Relaxed structures: Zn0.375Cd0.625Se/Hg0.4375Zn0.5625Se on InP(001)

Each layer is strained to the substrate's lattice, and an alloy is one quasirandom cell.

A superlattice of the two layers (Cd15Hg10Se48Zn23), relaxed in r2SCAN:
96
Lattice="8.3226 0 0 0 8.3226 0 0 0 35.5511" pbc="T T T"
Zn 8.291 0.028 0.741
Cd 8.296 4.15 0.754
Cd 4.164 0.02 0.876
Cd 4.169 4.149 0.869
Se 1.919 0.122 2.253
Se 6.381 0.1 2.298
Se 2.039 4.05 2.395
Se 6.266 4.059 2.44
Zn 2.017 2.043 3.806
Zn 6.284 2.039 3.824
Cd 2.017 6.293 3.772
Cd 6.295 6.287 3.829
Se 4.147 1.95 5.112
Se 8.32 2.072 5.261
Se 4.141 6.34 5.311
Se 0.013 6.232 5.458
Zn 0.006 0.034 6.689
Zn 4.156 0.034 6.666
Zn 0.009 4.107 6.702
Cd 4.161 4.09 6.69
Se 2.08 0.015 8.02
Se 6.243 0.014 8.012
Se 1.964 4.156 8.16
Se 6.367 4.157 8.152
Cd 2.015 2.034 9.698
Cd 6.323 2.033 9.695
Cd 2.02 6.299 9.71
Cd 6.315 6.299 9.707
Se 4.168 2.078 11.177
Se 4.168 6.245 11.241
Se 0.009 1.958 11.393
Se 0.007 6.373 11.448
Cd 4.167 0.035 12.812
Cd 4.163 4.126 12.799
Zn 0.022 0.039 12.919
Cd 0.018 4.139 12.885
Se 6.324 0.122 14.332
Se 2.027 0.111 14.357
Se 6.213 4.04 14.436
Se 2.131 4.052 14.462
Cd 6.213 6.275 15.814
Zn 2.14 2.052 15.883
Zn 6.219 2.051 15.869
Cd 2.157 6.275 15.875
Se 0.009 2.064 17.146
Se 4.182 2.041 17.338
Se 0 6.246 17.333
Se 4.211 6.266 17.517
Zn 4.184 4.119 18.746
Zn 4.186 0.031 18.836
Hg 8.273 0.057 18.881
Hg 8.277 4.092 18.855
Se 2.224 4.23 20.219
Se 6.078 4.126 20.323
Se 2.203 8.238 20.281
Se 6.104 0.029 20.392
Zn 6.167 2.106 21.729
Zn 2.152 6.212 21.657
Zn 6.178 6.214 21.665
Hg 2.147 2.094 21.799
Se 8.321 6.116 22.92
Se 8.174 2.192 23.128
Se 4.164 6.232 23.104
Se 4.314 2.072 23.313
Zn 4.187 4.212 24.532
Zn 8.274 4.219 24.498
Hg 8.254 8.242 24.528
Zn 4.189 8.25 24.529
Se 2.076 4.177 25.784
Se 6.222 4.316 25.923
Se 2.198 8.32 25.913
Se 6.083 8.196 26.066
Hg 2.21 2.137 27.487
Hg 6.173 2.146 27.453
Hg 2.207 6.204 27.52
Zn 6.168 6.213 27.486
Se 8.207 6.226 28.805
Se 0.016 2.092 28.972
Se 4.32 6.205 29.123
Se 4.186 2.104 29.273
Hg 8.242 4.219 30.53
Zn 4.196 8.275 30.509
Hg 8.237 8.261 30.494
Zn 4.198 4.2 30.592
Se 2.176 8.153 31.893
Se 2.162 4.332 31.959
Se 6.135 4.183 32.127
Se 6.109 8.301 32.061
Hg 2.078 2.059 33.313
Zn 6.209 2.055 33.394
Zn 2.092 6.272 33.459
Zn 6.213 6.27 33.471
Se 8.202 1.982 34.81
Se 4.257 2.083 34.826
Se 4.146 6.248 34.828
Se 8.317 6.351 34.814
